Relaxed surfaces of YCoC (P42/mmc)

Miller indices refer to the conventional cell with roughly a = 3.6 Å, c = 6.9 Å. A slab's termination, or an adsorbate's site, needn't be the most stable one. Unless it was free, the lattice is the bulk crystal's, which may come from another functional.

A (101) slab (24 C, 24 Co and 24 Y atoms), relaxed in r2SCAN:
72
Lattice="7.2697 0 0 0 15.6565 0 0 0 24.9578" pbc="T T F"
Co 1.817 1.35 8.099
Co 1.817 9.093 8.105
Y 3.65 6.004 8.619
Y 7.255 6.004 8.619
Y 0.018 13.844 8.62
Y 3.617 13.844 8.62
C 1.817 7.607 9.132
Co 1.817 11.366 9.103
C 1.817 15.499 9.114
Co 1.817 3.472 9.17
C 3.643 11.473 9.224
C 7.262 11.473 9.224
C 3.654 3.626 9.256
C 7.25 3.626 9.256
C 5.452 7.413 9.274
C 5.452 15.205 9.287
Co 5.452 3.747 9.406
Co 5.452 11.597 9.443
Y 3.763 1.26 10.08
Y 7.142 1.26 10.08
Y 3.717 9.086 10.067
Y 7.187 9.086 10.067
Co 1.817 6.701 10.771
Co 1.817 14.616 10.778
Co 5.452 6.613 10.926
Co 5.452 14.36 10.924
Y 3.641 4.29 11.703
Y 7.264 4.29 11.703
Y 0.037 12.128 11.688
Y 3.597 12.128 11.688
Co 1.817 1.874 12.447
C 1.817 5.877 12.379
C 1.817 13.758 12.361
C 3.644 1.914 12.484
Co 5.452 1.922 12.499
C 7.26 1.914 12.484
C 0.009 9.764 12.472
Co 1.817 9.757 12.457
C 3.626 9.764 12.472
Co 5.452 9.805 12.508
C 5.452 5.802 12.576
C 5.452 13.577 12.594
Y 0.006 7.389 13.253
Y 3.629 7.389 13.253
Y 3.672 15.207 13.268
Y 7.232 15.207 13.268
Co 1.817 5.067 14.03
Co 1.817 12.976 14.031
Co 5.452 4.977 14.184
Co 5.452 12.719 14.177
Y 0.082 2.592 14.889
Y 3.553 2.592 14.889
Y 0.128 10.419 14.876
Y 3.507 10.419 14.876
Co 1.817 0.08 15.513
Co 1.817 7.931 15.55
C 0.008 0.205 15.732
C 3.627 0.205 15.732
C 1.817 4.266 15.68
C 0.019 8.052 15.7
C 3.615 8.052 15.7
C 1.817 12.13 15.668
C 5.452 4.07 15.823
Co 5.452 8.207 15.786
C 5.452 11.837 15.842
Co 5.452 0.311 15.852
Y 0.015 5.674 16.336
Y 3.62 5.674 16.336
Y 3.652 13.491 16.336
Y 7.252 13.491 16.336
Co 5.452 2.584 16.85
Co 5.452 10.329 16.856

A (101) slab with H added as an adsorbate (24 C, 24 Co, 1 H and 24 Y atoms, net moment 0.5 μB), relaxed in r2SCAN with the first 42 atoms held:
73
Lattice="7.2697 0 0 0 15.6565 0 0 0 24.9578" pbc="T T F"
Co 1.817 1.35 6.849
Co 1.817 9.093 6.855
Y 3.65 6.004 7.369
Y 7.255 6.004 7.369
Y 0.018 13.844 7.37
Y 3.617 13.844 7.37
Co 1.817 3.472 7.92
C 1.817 7.607 7.882
Co 1.817 11.366 7.853
C 1.817 15.499 7.864
C 3.654 3.626 8.006
C 7.25 3.626 8.006
C 5.452 7.413 8.024
C 3.643 11.473 7.974
C 7.262 11.473 7.974
C 5.452 15.205 8.037
Co 5.452 3.747 8.156
Co 5.452 11.597 8.193
Y 3.763 1.26 8.83
Y 7.142 1.26 8.83
Y 3.717 9.086 8.817
Y 7.187 9.086 8.817
Co 1.817 6.701 9.521
Co 1.817 14.616 9.528
Co 5.452 6.613 9.676
Co 5.452 14.36 9.674
Y 0.037 12.128 10.438
Y 3.597 12.128 10.438
Y 3.641 4.29 10.453
Y 7.264 4.29 10.453
C 1.817 5.877 11.129
C 1.817 13.758 11.111
Co 1.817 1.874 11.197
C 3.644 1.914 11.234
Co 5.452 1.922 11.249
C 7.26 1.914 11.234
C 0.009 9.764 11.222
Co 1.817 9.757 11.207
C 3.626 9.764 11.222
C 5.452 5.802 11.326
Co 5.452 9.805 11.258
C 5.452 13.577 11.344
Y 0.005 7.391 12.005
Y 3.63 7.391 12.005
Y 3.668 15.204 12.013
Y 7.237 15.204 12.013
Co 1.817 5.068 12.782
Co 1.818 12.947 12.783
Co 5.452 4.977 12.929
Co 5.453 12.718 12.927
Y 0.129 10.426 13.631
Y 3.507 10.426 13.631
Y 0.082 2.59 13.651
Y 3.553 2.59 13.65
Co 1.818 0.112 14.227
Co 1.817 7.933 14.297
C 0.033 0.214 14.446
C 3.604 0.214 14.447
C 1.817 4.27 14.433
C 3.615 8.054 14.45
C 1.818 12.129 14.422
C 0.019 8.055 14.45
Co 5.452 8.207 14.535
C 5.452 4.089 14.572
C 5.453 11.827 14.577
Co 5.453 0.228 14.706
Y 0.017 5.679 15.091
Y 3.619 5.679 15.093
Y 3.669 13.516 15.117
Y 7.237 13.516 15.117
Co 5.454 10.327 15.599
Co 5.45 2.657 15.657
H 5.454 14.768 15.954

A (101) slab with H added as an adsorbate (24 C, 24 Co, 1 H and 24 Y atoms, net moment 0.2 μB), relaxed in r2SCAN with the first 42 atoms held:
73
Lattice="7.2697 0 0 0 15.6565 0 0 0 24.9578" pbc="T T F"
Co 1.817 1.35 6.849
Co 1.817 9.093 6.855
Y 3.65 6.004 7.369
Y 7.255 6.004 7.369
Y 0.018 13.844 7.37
Y 3.617 13.844 7.37
Co 1.817 3.472 7.92
C 1.817 7.607 7.882
Co 1.817 11.366 7.853
C 1.817 15.499 7.864
C 3.654 3.626 8.006
C 7.25 3.626 8.006
C 5.452 7.413 8.024
C 3.643 11.473 7.974
C 7.262 11.473 7.974
C 5.452 15.205 8.037
Co 5.452 3.747 8.156
Co 5.452 11.597 8.193
Y 3.763 1.26 8.83
Y 7.142 1.26 8.83
Y 3.717 9.086 8.817
Y 7.187 9.086 8.817
Co 1.817 6.701 9.521
Co 1.817 14.616 9.528
Co 5.452 6.613 9.676
Co 5.452 14.36 9.674
Y 0.037 12.128 10.438
Y 3.597 12.128 10.438
Y 3.641 4.29 10.453
Y 7.264 4.29 10.453
C 1.817 5.877 11.129
C 1.817 13.758 11.111
Co 1.817 1.874 11.197
C 3.644 1.914 11.234
Co 5.452 1.922 11.249
C 7.26 1.914 11.234
C 0.009 9.764 11.222
Co 1.817 9.757 11.207
C 3.626 9.764 11.222
C 5.452 5.802 11.326
Co 5.452 9.805 11.258
C 5.452 13.577 11.344
Y 0.015 7.385 11.99
Y 3.62 7.385 11.99
Y 3.669 15.196 12.031
Y 7.235 15.196 12.031
Co 1.817 5.052 12.772
Co 1.818 12.947 12.799
Co 5.452 5.005 12.943
Co 5.452 12.702 12.888
Y 0.082 2.577 13.634
Y 3.553 2.577 13.634
Y 0.082 10.388 13.719
Y 3.552 10.388 13.719
Co 1.817 0.072 14.273
Co 1.817 7.911 14.341
Co 5.452 7.931 14.345
C 1.818 4.234 14.415
C 0.014 7.973 14.421
C 3.621 7.973 14.421
C 5.452 11.79 14.443
C 1.818 12.12 14.439
C 0.008 0.204 14.482
C 3.627 0.204 14.482
Co 5.452 0.333 14.581
C 5.452 4.064 14.572
Y 0.033 5.632 15.106
Y 3.602 5.632 15.106
Y 3.68 13.51 15.185
Y 7.225 13.51 15.186
Co 5.453 2.594 15.603
Co 5.456 11.614 16.19
H 5.47 12.937 17.076

A (101) slab with H added as an adsorbate (24 C, 24 Co, 1 H and 24 Y atoms, net moment 0.3 μB), relaxed in r2SCAN with the first 42 atoms held:
73
Lattice="7.2697 0 0 0 15.6565 0 0 0 24.9578" pbc="T T F"
Co 1.817 1.35 6.849
Co 1.817 9.093 6.855
Y 3.65 6.004 7.369
Y 7.255 6.004 7.369
Y 0.018 13.844 7.37
Y 3.617 13.844 7.37
Co 1.817 3.472 7.92
C 1.817 7.607 7.882
Co 1.817 11.366 7.853
C 1.817 15.499 7.864
C 3.654 3.626 8.006
C 7.25 3.626 8.006
C 5.452 7.413 8.024
C 3.643 11.473 7.974
C 7.262 11.473 7.974
C 5.452 15.205 8.037
Co 5.452 3.747 8.156
Co 5.452 11.597 8.193
Y 3.763 1.26 8.83
Y 7.142 1.26 8.83
Y 3.717 9.086 8.817
Y 7.187 9.086 8.817
Co 1.817 6.701 9.521
Co 1.817 14.616 9.528
Co 5.452 6.613 9.676
Co 5.452 14.36 9.674
Y 0.037 12.128 10.438
Y 3.597 12.128 10.438
Y 3.641 4.29 10.453
Y 7.264 4.29 10.453
C 1.817 5.877 11.129
C 1.817 13.758 11.111
Co 1.817 1.874 11.197
C 3.644 1.914 11.234
Co 5.452 1.922 11.249
C 7.26 1.914 11.234
C 0.009 9.764 11.222
Co 1.817 9.757 11.207
C 3.626 9.764 11.222
C 5.452 5.802 11.326
Co 5.452 9.805 11.258
C 5.452 13.577 11.344
Y 0.001 7.4 11.998
Y 3.634 7.4 11.998
Y 3.669 15.208 12.016
Y 7.236 15.208 12.016
Co 1.817 5.066 12.774
Co 1.817 12.97 12.778
Co 5.452 4.998 12.937
Co 5.452 12.735 12.934
Y 0.044 2.606 13.6
Y 3.591 2.606 13.6
Y 0.122 10.447 13.621
Y 3.513 10.447 13.621
Co 1.817 0.137 14.253
Co 1.817 7.948 14.284
C 0.022 8.088 14.436
C 3.612 8.088 14.436
C 1.817 12.151 14.427
C 0.009 0.235 14.476
C 3.626 0.235 14.476
C 1.817 4.27 14.511
Co 5.452 8.238 14.527
Co 5.452 0.34 14.601
C 5.452 4.108 14.581
C 5.452 11.861 14.601
Y 3.657 5.74 15.076
Y 7.247 5.74 15.076
Y 3.649 13.519 15.082
Y 7.256 13.519 15.082
H 1.817 3.406 15.225
Co 5.452 2.622 15.605
Co 5.452 10.35 15.611
